Relaxed crystal structures

Nb2Ni3Ga (P63/mmc), relaxed in r2SCAN:
{"group": "P6_3/mmc", "cell": {"a": 4.881, "c": 7.752}, "sites": [["Nb", "4f", "1/3", "2/3", 0.5646], ["Ga", "2a", 0, 0, 0], ["Ni", "6h", 0.1709, 0.3418, 0.25]]}

Nb2Co3Ga (P63/mmc), relaxed in r2SCAN:
{"group": "P6_3/mmc", "cell": {"a": 4.833, "c": 8.136}, "sites": [["Nb", "4f", "1/3", "2/3", 0.5696], ["Ga", "2a", 0, 0, 0], ["Co", "6h", 0.1725, 0.345, 0.25]]}

Nb2Co3Ga (P63/mmc), no spin, relaxed in r2SCAN:
{"group": "P6_3/mmc", "cell": {"a": 4.863, "c": 7.61}, "sites": [["Nb", "4f", "1/3", "2/3", 0.5612], ["Ga", "2a", 0, 0, 0], ["Co", "6h", 0.1722, 0.3444, 0.25]]}

Nb2Be15Ga2 (R-3m), relaxed in r2SCAN:
{"group": "R-3m", "cell": {"a": 7.598, "c": 11.006}, "sites": [["Nb", "6c", 0, 0, 0.3479], ["Ga", "6c", 0, 0, 0.1073], ["Be", "9d", 0.5, 0, 0.5], ["Be", "18f", 0.3109, 0, 0], ["Be", "18h", 0.4938, 0.5062, 0.1571]]}

Nb2Co3Be12Ga2 (R-3m), relaxed in r2SCAN:
{"group": "R-3m", "cell": {"a": 7.666, "c": 11.253}, "sites": [["Nb", "6c", 0, 0, 0.3422], ["Ga", "6c", 0, 0, 0.1076], ["Co", "9d", 0.5, 0, 0.5], ["Be", "18f", 0.3037, 0, 0], ["Be", "18h", 0.4953, 0.5047, 0.1537]]}

Nb2Fe3Ga (P63/mmc), relaxed in r2SCAN:
{"group": "P6_3/mmc", "cell": {"a": 4.866, "c": 8.13}, "sites": [["Nb", "4f", "1/3", "2/3", 0.5634], ["Ga", "2a", 0, 0, 0], ["Fe", "6h", 0.1714, 0.3428, 0.25]]}

Nb5Fe9Be2Ga2 (P-6m2), relaxed in r2SCAN:
{"group": "P-6m2", "cell": {"a": 4.817, "c": 11.705}, "sites": [["Nb", "1a", 0, 0, 0], ["Nb", "2g", 0, 0, 0.2737], ["Nb", "2i", "2/3", "1/3", 0.3696], ["Ga", "2h", "1/3", "2/3", 0.3264], ["Be", "1c", "1/3", "2/3", 0], ["Be", "1e", "2/3", "1/3", 0], ["Fe", "6n", 0.5023, 0.4977, 0.1527], ["Fe", "3k", 0.1623, 0.8377, 0.5]]}

Nb2Ni3Be12Ga2 (R-3m), relaxed in r2SCAN:
{"group": "R-3m", "cell": {"a": 7.707, "c": 11.169}, "sites": [["Nb", "6c", 0, 0, 0.3483], ["Ga", "6c", 0, 0, 0.1085], ["Ni", "9d", 0.5, 0, 0.5], ["Be", "18f", 0.3086, 0, 0], ["Be", "18h", 0.4939, 0.5061, 0.1557]]}

Nb2Ni6Be9Ga2 (R-3m), relaxed in r2SCAN:
{"group": "R-3m", "cell": {"a": 7.966, "c": 10.705}, "sites": [["Nb", "6c", 0, 0, 0.3638], ["Ga", "6c", 0, 0, 0.1135], ["Be", "9d", 0.5, 0, 0.5], ["Be", "18f", 0.2966, 0, 0], ["Ni", "18h", 0.5037, 0.4963, 0.1424]]}

Nb2Pd3Be12Ga2 (R-3m), relaxed in r2SCAN:
{"group": "R-3m", "cell": {"a": 8.049, "c": 11.388}, "sites": [["Nb", "6c", 0, 0, 0.3532], ["Ga", "6c", 0, 0, 0.1063], ["Pd", "9d", 0.5, 0, 0.5], ["Be", "18f", 0.3349, 0, 0], ["Be", "18h", 0.4883, 0.5117, 0.1609]]}

Nb5GaSn2 (I4/mcm), relaxed in r2SCAN:
{"group": "I4/mcm", "cell": {"a": 10.675, "c": 5.154}, "sites": [["Nb", "4b", 0, 0.5, 0.25], ["Nb", "16k", 0.0711, 0.217, 0], ["Ga", "4a", 0, 0, 0.25], ["Sn", "8h", 0.1685, 0.6685, 0]]}
